Relaxed structures: Ge0.875Sn0.125/Si0.28125Ge0.71875 on Ge0.9Sn0.1(001)

Each layer is strained to the substrate's lattice, and an alloy is one quasirandom cell.

Bulk Si0.28125Ge0.71875, strained in its (001) plane (23 Ge and 9 Si atoms), relaxed in r2SCAN+rVV10:
32
Lattice="8.1162 0 0 0 8.1162 0 0 0 10.9332" pbc="T T T"
Ge 0.008 4.081 0.66
Si 4.05 4.086 0.669
Si 0.003 8.093 0.712
Ge 4.056 8.089 0.718
Si 2 0.014 2.044
Ge 2.051 4.043 2.041
Ge 6.065 4.07 2.021
Si 6.117 8.105 2.024
Si 2.028 2.002 3.369
Ge 6.088 1.997 3.376
Ge 2.001 6.115 3.403
Ge 6.116 6.121 3.41
Ge 0.032 2.021 4.747
Ge 4.026 2.01 4.747
Si 0.006 6.096 4.771
Ge 4.054 6.103 4.77
Ge 0.005 4.086 6.114
Ge 4.053 4.058 6.136
Ge 0.032 8.088 6.151
Ge 4.025 8.114 6.174
Ge 2.021 4.071 7.528
Ge 6.096 4.067 7.521
Si 2.029 8.103 7.531
Ge 6.086 8.108 7.524
Ge 2.025 1.998 8.872
Ge 6.091 2.026 8.894
Ge 2.03 6.119 8.927
Ge 6.087 6.092 8.948
Ge 0.003 1.99 10.277
Ge 4.054 2.045 10.277
Si 0.008 6.124 10.285
Si 4.05 6.074 10.287

A superlattice of the two layers (76 Ge, 15 Si and 5 Sn atoms), relaxed in r2SCAN:
96
Lattice="8.1162 0 0 0 8.1162 0 0 0 33.7609" pbc="T T T"
Ge 4.069 4.046 0.735
Ge 8.106 4.104 0.69
Ge -0.001 8.062 0.717
Ge 4.061 0.004 0.787
Ge 2.011 4.083 2.087
Ge 6.107 4.064 2.148
Ge 2.007 8.083 2.15
Ge 6.113 8.102 2.166
Ge 1.936 2.054 3.446
Ge 6.187 2.028 3.541
Ge 2.039 6.052 3.571
Ge 6.081 6.079 3.602
Ge 0.053 2.049 4.985
Sn 4.015 2.043 4.978
Ge 0.021 6.063 4.979
Ge 4.04 6.056 5.034
Ge 0.104 8.104 6.346
Ge 0.026 4.068 6.435
Ge 4.045 4.115 6.547
Ge 3.94 8.039 6.459
Sn 6.114 0.054 7.851
Ge 6.128 4.026 7.863
Ge 2 4.089 7.94
Ge 1.987 8.079 7.928
Ge 1.947 2.028 9.302
Ge 6.185 2.129 9.376
Ge 2.009 6.083 9.419
Sn 6.091 6.012 9.509
Ge 0.028 2.052 10.846
Sn 4.045 2.054 10.852
Ge 0.108 6.076 10.942
Ge 3.94 6.066 10.96
Ge 0.023 0.005 12.285
Ge 0.048 4.062 12.319
Ge 4.011 4.123 12.438
Ge 4.037 8.053 12.377
Ge 6.127 4.094 13.735
Ge 6.114 8.081 13.716
Ge 1.986 4.063 13.824
Ge 2.003 8.113 13.76
Ge 6.171 2.021 15.076
Ge 1.945 2.011 15.155
Ge 2.002 6.106 15.214
Ge 6.113 6.097 15.201
Sn 4.08 2.043 16.617
Ge 8.096 1.986 16.597
Ge 0 6.133 16.643
Ge 4.057 6.079 16.61
Si 8.11 0.011 18.031
Ge 8.111 4.05 17.973
Si 4.062 4.157 18.056
Ge 4.062 8.028 18.107
Si 1.985 0.012 19.389
Ge 2.035 4.052 19.384
Ge 6.08 4.086 19.386
Si 6.129 8.098 19.384
Si 2.029 2.005 20.717
Ge 6.084 1.998 20.73
Ge 1.974 6.118 20.764
Ge 6.143 6.126 20.787
Ge 0.033 2.021 22.105
Ge 4.022 2.011 22.109
Ge 4.05 6.105 22.118
Si 0.009 6.097 22.164
Ge 0.006 4.08 23.491
Ge 4.051 4.061 23.5
Ge 0.034 8.095 23.53
Ge 4.022 8.112 23.539
Ge 2.023 4.069 24.905
Ge 6.093 4.066 24.898
Si 2.031 8.104 24.909
Ge 6.084 8.109 24.902
Ge 2.028 1.997 26.255
Ge 6.088 2.025 26.279
Ge 2.029 6.119 26.308
Ge 6.086 6.091 26.333
Ge 0.006 1.988 27.665
Ge 4.052 2.043 27.666
Si 0.01 6.122 27.675
Si 4.047 6.072 27.675
Ge 0.012 4.08 28.991
Si 4.045 4.083 28.993
Si 0.006 8.09 29.04
Ge 4.053 8.088 29.045
Ge 6.06 4.066 30.343
Si 6.115 8.104 30.349
Si 2.002 0.012 30.383
Ge 2.056 4.039 30.385
Si 2.028 1.996 31.721
Ge 6.089 1.995 31.705
Ge 6.107 6.117 31.731
Ge 2.011 6.115 31.753
Ge 0.022 2.019 33.097
Ge 4.036 2.004 33.096
Ge 4.069 6.104 33.135
Si 8.107 6.09 33.087
